Relaxed structures: P63/mmc LaSeF(10-10) on Pnma MoO3(100)

2 cells of LaSeF(10-10) on 5 of MoO3(100), with [0001] along [02-1]; the film is strained by +4.5% and −0.2% in the plane and −1.5% along its normal. The learned potential PET-MAD placed the film on the substrate, for up to three pairs of terminations. DFT then relaxed up to 6 Å on each side of the interface, with the rest of the substrate held and the rest of the film rigid, and the same atoms of each slab alone.

The interface (20 F, 20 La, 30 Mo, 90 O and 20 Se atoms), relaxed in r2SCAN+rVV10:
180
Lattice="-7.3737 3.9015 0 -3.6869 -7.8029 0 0 0 53.76" pbc="T T F"
O -10.141 -3.789 6.839
O -6.455 -3.789 6.839
O -2.768 -3.789 6.839
O -6.455 0.112 6.839
O -2.768 0.112 6.839
Mo -10.141 -3.619 8.495
Mo -6.454 -3.619 8.495
Mo -2.768 -3.619 8.495
Mo -6.454 0.282 8.495
Mo -2.768 0.282 8.495
O -6.456 -5.787 8.712
O -2.769 -5.787 8.712
O -6.456 -1.886 8.712
O -2.769 -1.886 8.712
O -6.456 2.015 8.712
O -8.299 -3.917 9.036
O -4.612 -3.917 9.036
O -8.299 -0.015 9.036
O -4.612 -0.015 9.036
O -0.925 -0.015 9.036
O -10.143 -3.9 10.873
O -6.456 -3.9 10.873
O -2.77 -3.9 10.873
O -6.456 0.001 10.873
O -2.77 0.001 10.873
O -4.614 -5.923 11.173
O -8.301 -2.022 11.173
O -4.614 -2.022 11.173
O -8.3 1.88 11.173
O -4.614 1.88 11.173
Mo -8.297 -4.194 11.401
Mo -4.61 -4.194 11.401
Mo -8.297 -0.292 11.401
Mo -4.61 -0.292 11.401
Mo -0.923 -0.292 11.401
O -8.296 -4.035 13.066
O -4.609 -4.035 13.066
O -8.296 -0.134 13.066
O -4.609 -0.134 13.066
O -0.922 -0.134 13.066
O -6.452 -5.986 13.661
O -10.139 -2.085 13.661
O -6.452 -2.085 13.661
O -2.765 -2.085 13.661
O -6.452 1.817 13.661
Mo -6.452 -6.152 15.327
Mo -10.139 -2.25 15.327
Mo -6.452 -2.25 15.327
Mo -2.765 -2.25 15.327
Mo -6.452 1.651 15.327
O -10.139 -3.984 15.549
O -6.452 -3.984 15.549
O -2.765 -3.984 15.549
O -6.452 -0.082 15.549
O -2.765 -0.082 15.549
O -4.609 -5.853 15.857
O -8.296 -1.951 15.857
O -4.609 -1.951 15.857
O -0.922 -1.951 15.857
O -4.609 1.95 15.857
O -6.452 -5.852 17.678
O -2.765 -5.852 17.678
O -6.452 -1.95 17.678
O -2.765 -1.95 17.678
O -6.452 1.951 17.678
O -8.296 -3.819 17.986
O -4.609 -3.819 17.986
O -8.296 0.082 17.986
O -4.609 0.082 17.986
O -0.922 0.082 17.986
Mo -4.609 -5.553 18.208
Mo -8.296 -1.651 18.208
Mo -4.609 -1.651 18.208
Mo -0.922 -1.651 18.208
Mo -4.609 2.25 18.208
O -4.609 -5.718 19.874
O -8.296 -1.817 19.874
O -4.609 -1.817 19.874
O -0.922 -1.817 19.874
O -4.609 2.085 19.874
O -10.139 -3.767 20.469
O -6.452 -3.767 20.469
O -2.765 -3.767 20.469
O -6.452 0.134 20.469
O -2.765 0.134 20.469
Mo -10.146 -3.607 22.128
Mo -6.468 -3.597 22.13
Mo -2.754 -3.602 22.131
Mo -6.449 0.297 22.129
Mo -2.764 0.303 22.132
O -6.448 -5.764 22.349
O -2.78 -5.774 22.356
O -6.45 -1.863 22.356
O -2.763 -1.87 22.35
O -6.451 2.032 22.361
O -8.306 -3.875 22.665
O -4.611 -3.876 22.691
O -8.287 0.006 22.663
O -4.608 0.017 22.689
O -0.922 0.007 22.677
O -2.772 -3.92 24.45
O -2.751 0.011 24.448
O -6.441 -3.892 24.463
O -6.449 0.005 24.547
O -10.168 -3.915 24.557
O -4.613 -5.931 24.842
O -8.301 -2.021 24.828
O -8.315 1.865 24.779
O -4.604 1.924 24.769
Mo -4.609 -4.185 24.94
O -4.595 -1.95 24.88
Mo -8.294 -4.136 25.045
Mo -8.298 -0.262 25.038
Mo -0.942 -0.301 25.033
Mo -4.591 -0.207 25.033
O -4.599 -3.957 26.615
O -8.244 -4.028 26.709
O -1.09 -0.228 26.717
O -8.363 -0.106 26.697
O -4.441 0.067 26.698
F -5.739 -5.808 28.008
F -3.488 -2.035 27.997
La -2.748 -0.01 28.955
La -4.6 -3.875 29.106
Se -3.599 -6.701 30.21
Se -5.546 -0.941 30.21
Se -7.407 -4.743 30.344
Se -1.733 -2.85 30.332
F -2.738 0.084 31.365
F -4.568 -3.825 31.477
La -8.263 -1.857 31.458
La -6.418 2.044 31.466
La -5.494 -5.793 32.576
La -3.653 -1.848 32.575
F -9.224 -3.795 32.678
F -7.297 0.078 32.675
Se -2.717 -4.786 33.843
Se -6.43 -2.837 33.839
Se -0.89 -0.891 33.827
Se -4.572 1.072 33.828
F -5.497 -5.763 35.003
La -9.181 -3.813 35.049
F -3.654 -1.862 35.003
La -7.338 0.088 35.049
La -4.572 -3.813 36.181
F -8.265 -1.86 36.227
La -2.729 0.088 36.181
F -6.421 2.042 36.227
Se -3.647 -6.737 37.41
Se -7.336 -4.789 37.407
Se -1.804 -2.835 37.41
Se -5.492 -0.887 37.407
F -4.576 -3.813 38.59
La -8.259 -1.862 38.636
F -2.732 0.089 38.59
La -6.416 2.039 38.636
La -5.494 -5.764 39.767
F -9.186 -3.81 39.813
La -3.65 -1.863 39.767
F -7.343 0.091 39.813
Se -2.74 -4.785 40.997
Se -6.41 -2.844 40.993
Se -0.897 -0.884 40.997
Se -4.566 1.057 40.993
F -5.499 -5.763 42.161
La -9.185 -3.806 42.233
F -3.655 -1.862 42.161
La -7.341 0.095 42.233
La -4.578 -3.811 43.359
F -8.262 -1.857 43.406
La -2.735 0.09 43.359
F -6.419 2.044 43.406
Se -3.698 -6.772 44.563
Se -7.301 -4.742 44.564
Se -1.854 -2.871 44.563
Se -5.458 -0.84 44.564
La -8.27 -1.872 45.736
La -6.426 2.03 45.736
F -9.196 -3.826 46.896
F -7.353 0.076 46.896

The strained slab of P63/mmc LaSeF(10-10) alone (20 F, 20 La and 20 Se atoms), relaxed in r2SCAN+rVV10:
60
Lattice="-7.3737 3.9015 0 -3.6869 -7.8029 0 0 0 32" pbc="T T F"
F -5.505 -5.756 6.501
F -3.676 -1.88 6.499
La -4.579 -3.787 7.682
La -2.732 0.114 7.683
Se -3.605 -6.671 8.815
Se -7.38 -4.791 8.816
Se -1.761 -2.77 8.816
Se -5.533 -0.891 8.814
F -4.568 -3.779 10.006
F -2.725 0.123 10
La -8.258 -1.818 10.058
La -6.412 2.083 10.059
La -5.492 -5.726 11.187
F -9.173 -3.769 11.243
La -3.647 -1.825 11.186
F -7.33 0.133 11.243
Se -2.715 -4.744 12.405
Se -6.417 -2.791 12.407
Se -0.873 -0.843 12.405
Se -4.572 1.111 12.406
F -5.488 -5.717 13.597
La -9.172 -3.767 13.643
F -3.645 -1.816 13.597
La -7.328 0.134 13.643
La -4.563 -3.767 14.774
F -8.255 -1.813 14.82
La -2.72 0.134 14.774
F -6.412 2.088 14.82
Se -3.638 -6.691 16.004
Se -7.327 -4.743 16.001
Se -1.795 -2.789 16.004
Se -5.483 -0.841 16.001
F -4.566 -3.767 17.184
La -8.25 -1.816 17.23
F -2.723 0.135 17.184
La -6.407 2.085 17.23
La -5.485 -5.718 18.361
F -9.177 -3.764 18.407
La -3.641 -1.817 18.361
F -7.334 0.137 18.407
Se -2.731 -4.739 19.59
Se -6.401 -2.798 19.587
Se -0.887 -0.838 19.59
Se -4.557 1.103 19.587
F -5.49 -5.717 20.755
La -9.175 -3.76 20.826
F -3.646 -1.816 20.755
La -7.332 0.141 20.826
La -4.569 -3.765 21.953
F -8.253 -1.811 21.999
La -2.726 0.136 21.953
F -6.41 2.09 21.999
Se -3.688 -6.726 23.157
Se -7.292 -4.696 23.157
Se -1.845 -2.825 23.157
Se -5.449 -0.794 23.157
La -8.261 -1.826 24.33
La -6.417 2.076 24.33
F -9.187 -3.78 25.49
F -7.343 0.122 25.49
